Relaxed structures: Ag(111) on Al-ended Ta2AlC(0001) (211 MAX structure)

The metal film is strained to fit the substrate, and the learned potential PET-MAD placed it. DFT then relaxed the substrate's upper half and the film's two nearest planes, with the rest of the film rigid.

The substrate's slab alone (24 Al, 24 C and 48 Ta atoms), relaxed in r2SCAN+rVV10:
96
Lattice="-9.206 5.3151 0 -9.206 -5.3151 0 0 0 32.0571" pbc="T T F"
Ta -12.272 -3.543 5.5
Ta -9.203 -3.542 5.5
Ta -6.135 -3.542 5.5
Ta -16.875 -0.885 5.5
Ta -13.807 -0.885 5.5
Ta -10.738 -0.885 5.5
Ta -7.669 -0.885 5.5
Ta -4.6 -0.885 5.5
Ta -1.532 -0.885 5.5
Ta -12.272 1.773 5.5
Ta -9.203 1.773 5.5
Ta -6.135 1.773 5.5
C -9.204 -5.314 6.7
C -13.807 -2.657 6.7
C -10.738 -2.657 6.7
C -7.67 -2.657 6.7
C -4.601 -2.657 6.7
C -15.341 0.001 6.7
C -12.273 0.001 6.7
C -9.204 0.001 6.7
C -6.135 0.001 6.7
C -3.067 0.001 6.7
C -10.738 2.658 6.7
C -7.67 2.658 6.7
Ta -10.739 -4.429 7.965
Ta -7.67 -4.429 7.965
Ta -15.342 -1.771 7.965
Ta -12.273 -1.771 7.965
Ta -9.204 -1.771 7.965
Ta -6.136 -1.771 7.965
Ta -3.067 -1.771 7.965
Ta -13.807 0.886 7.965
Ta -10.739 0.886 7.965
Ta -7.67 0.886 7.965
Ta -4.601 0.886 7.965
Ta -9.204 3.544 7.965
Al -9.206 -3.543 10.207
Al -6.137 -3.543 10.207
Al -13.809 -0.886 10.207
Al -10.74 -0.886 10.207
Al -7.672 -0.886 10.207
Al -4.603 -0.886 10.207
Al -1.534 -0.886 10.207
Al -12.275 1.772 10.207
Al -9.206 1.772 10.207
Al -6.137 1.772 10.207
Al -3.069 1.772 10.207
Al -7.672 4.429 10.207
Ta -10.741 -4.428 12.421
Ta -7.671 -4.426 12.42
Ta -15.341 -1.771 12.421
Ta -12.275 -1.769 12.422
Ta -9.205 -1.771 12.422
Ta -6.136 -1.77 12.424
Ta -3.067 -1.771 12.424
Ta -13.806 0.888 12.422
Ta -10.739 0.886 12.422
Ta -7.67 0.886 12.423
Ta -4.603 0.887 12.424
Ta -9.206 3.543 12.421
C -9.207 -5.312 13.682
C -13.806 -2.658 13.682
C -10.737 -2.656 13.682
C -7.67 -2.654 13.683
C -4.604 -2.656 13.682
C -15.34 0.002 13.682
C -12.275 0 13.681
C -9.205 0.004 13.682
C -6.135 0.002 13.683
C -3.068 -0.001 13.682
C -10.741 2.658 13.684
C -7.67 2.657 13.682
Ta -12.272 -3.544 14.932
Ta -9.204 -3.539 14.938
Ta -6.136 -3.54 14.936
Ta -16.877 -0.884 14.926
Ta -13.807 -0.887 14.938
Ta -10.739 -0.883 14.932
Ta -7.671 -0.882 14.937
Ta -4.603 -0.885 14.938
Ta -1.536 -0.885 14.94
Ta -12.277 1.771 14.935
Ta -9.204 1.772 14.938
Ta -6.133 1.773 14.939
Al -12.236 -1.8 17.15
Al -10.764 0.922 17.149
Al -10.683 -4.425 17.169
Al -6.158 -1.762 17.156
Al -9.197 -1.742 17.162
Al -13.856 0.843 17.161
Al -16.876 0.851 17.167
Al -7.669 0.924 17.163
Al -4.569 0.877 17.157
Al -12.298 3.519 17.165
Al -6.162 3.545 17.161
Al -9.213 3.578 17.168

The substrate's slab alone (24 Al, 24 C and 48 Ta atoms), relaxed in r2SCAN+rVV10:
96
Lattice="-9.206 5.3151 0 -9.206 -5.3151 0 0 0 32.0571" pbc="T T F"
Ta -12.272 -3.543 5.5
Ta -9.203 -3.542 5.5
Ta -6.135 -3.542 5.5
Ta -16.875 -0.885 5.5
Ta -13.807 -0.885 5.5
Ta -10.738 -0.885 5.5
Ta -7.669 -0.885 5.5
Ta -4.6 -0.885 5.5
Ta -1.532 -0.885 5.5
Ta -12.272 1.773 5.5
Ta -9.203 1.773 5.5
Ta -6.135 1.773 5.5
C -9.204 -5.314 6.7
C -13.807 -2.657 6.7
C -10.738 -2.657 6.7
C -7.67 -2.657 6.7
C -4.601 -2.657 6.7
C -15.341 0.001 6.7
C -12.273 0.001 6.7
C -9.204 0.001 6.7
C -6.135 0.001 6.7
C -3.067 0.001 6.7
C -10.738 2.658 6.7
C -7.67 2.658 6.7
Ta -10.739 -4.429 7.965
Ta -7.67 -4.429 7.965
Ta -15.342 -1.771 7.965
Ta -12.273 -1.771 7.965
Ta -9.204 -1.771 7.965
Ta -6.136 -1.771 7.965
Ta -3.067 -1.771 7.965
Ta -13.807 0.886 7.965
Ta -10.739 0.886 7.965
Ta -7.67 0.886 7.965
Ta -4.601 0.886 7.965
Ta -9.204 3.544 7.965
Al -9.206 -3.543 10.207
Al -6.137 -3.543 10.207
Al -13.809 -0.886 10.207
Al -10.74 -0.886 10.207
Al -7.672 -0.886 10.207
Al -4.603 -0.886 10.207
Al -1.534 -0.886 10.207
Al -12.275 1.772 10.207
Al -9.206 1.772 10.207
Al -6.137 1.772 10.207
Al -3.069 1.772 10.207
Al -7.672 4.429 10.207
Ta -7.672 -4.429 12.427
Ta -12.275 -1.772 12.427
Ta -9.206 -1.772 12.427
Ta -6.137 -1.772 12.427
Ta -3.069 -1.772 12.427
Ta -13.809 0.886 12.427
Ta -10.74 0.886 12.427
Ta -7.672 0.886 12.427
Ta -4.603 0.886 12.427
Ta -1.534 0.886 12.427
Ta -9.206 3.543 12.427
Ta -6.137 3.543 12.427
C -10.743 -2.659 13.688
C -7.675 -2.659 13.688
C -4.606 -2.659 13.688
C -15.346 -0.002 13.688
C -12.278 -0.002 13.688
C -9.209 -0.002 13.688
C -6.14 -0.002 13.688
C -3.072 -0.002 13.688
C -0.003 -0.002 13.688
C -10.743 2.656 13.688
C -7.675 2.656 13.688
C -4.606 2.656 13.688
Ta -9.212 -3.547 14.944
Ta -6.143 -3.547 14.944
Ta -13.815 -0.889 14.944
Ta -10.746 -0.889 14.944
Ta -7.677 -0.889 14.944
Ta -4.609 -0.889 14.944
Ta -1.54 -0.889 14.944
Ta -12.28 1.768 14.944
Ta -9.212 1.768 14.944
Ta -6.143 1.768 14.944
Ta -3.074 1.768 14.944
Ta -7.677 4.426 14.944
Al -7.674 -4.431 17.164
Al -12.277 -1.773 17.164
Al -9.209 -1.773 17.164
Al -6.14 -1.773 17.164
Al -3.071 -1.773 17.164
Al -13.812 0.884 17.164
Al -10.743 0.884 17.164
Al -7.674 0.884 17.164
Al -4.606 0.884 17.164
Al -1.537 0.884 17.164
Al -9.209 3.542 17.164
Al -6.14 3.542 17.164

The strained film alone (52 Ag atoms), relaxed in r2SCAN+rVV10:
52
Lattice="-9.206 5.3151 0 -9.206 -5.3151 0 0 0 32.0571" pbc="T T F"
Ag -9.066 -5.192 19.538
Ag -6.941 -3.148 19.538
Ag -9.774 -2.33 19.538
Ag -12.607 -1.512 19.538
Ag -4.817 -1.104 19.538
Ag -15.439 -0.695 19.538
Ag -7.649 -0.286 19.538
Ag -10.482 0.532 19.538
Ag -2.692 0.941 19.538
Ag -13.315 1.35 19.538
Ag -5.525 1.758 19.538
Ag -8.358 2.576 19.538
Ag -11.19 3.394 19.538
Ag -10.245 -3.966 21.837
Ag -5.288 -2.739 21.837
Ag -8.121 -1.921 21.837
Ag -10.954 -1.104 21.837
Ag -3.164 -0.695 21.837
Ag -13.786 -0.286 21.837
Ag -5.996 0.123 21.837
Ag -16.619 0.532 21.837
Ag -8.829 0.941 21.837
Ag -11.662 1.758 21.837
Ag -3.872 2.167 21.837
Ag -6.705 2.985 21.837
Ag -9.537 3.803 21.837
Ag -8.591 -3.555 24.131
Ag -11.424 -2.737 24.131
Ag -14.256 -1.92 24.131
Ag -6.467 -1.511 24.131
Ag -9.299 -0.693 24.131
Ag -1.509 -0.284 24.131
Ag -12.132 0.125 24.131
Ag -4.342 0.533 24.131
Ag -14.964 0.942 24.131
Ag -7.175 1.351 24.131
Ag -10.007 2.169 24.131
Ag -12.84 2.986 24.131
Ag -7.883 4.213 24.131
Ag -9.063 -5.191 26.484
Ag -6.939 -3.146 26.484
Ag -9.771 -2.329 26.484
Ag -12.604 -1.511 26.484
Ag -4.814 -1.102 26.484
Ag -15.437 -0.693 26.484
Ag -7.647 -0.284 26.484
Ag -10.479 0.533 26.484
Ag -2.69 0.942 26.484
Ag -13.312 1.351 26.484
Ag -5.522 1.76 26.484
Ag -8.355 2.578 26.484
Ag -11.188 3.395 26.484
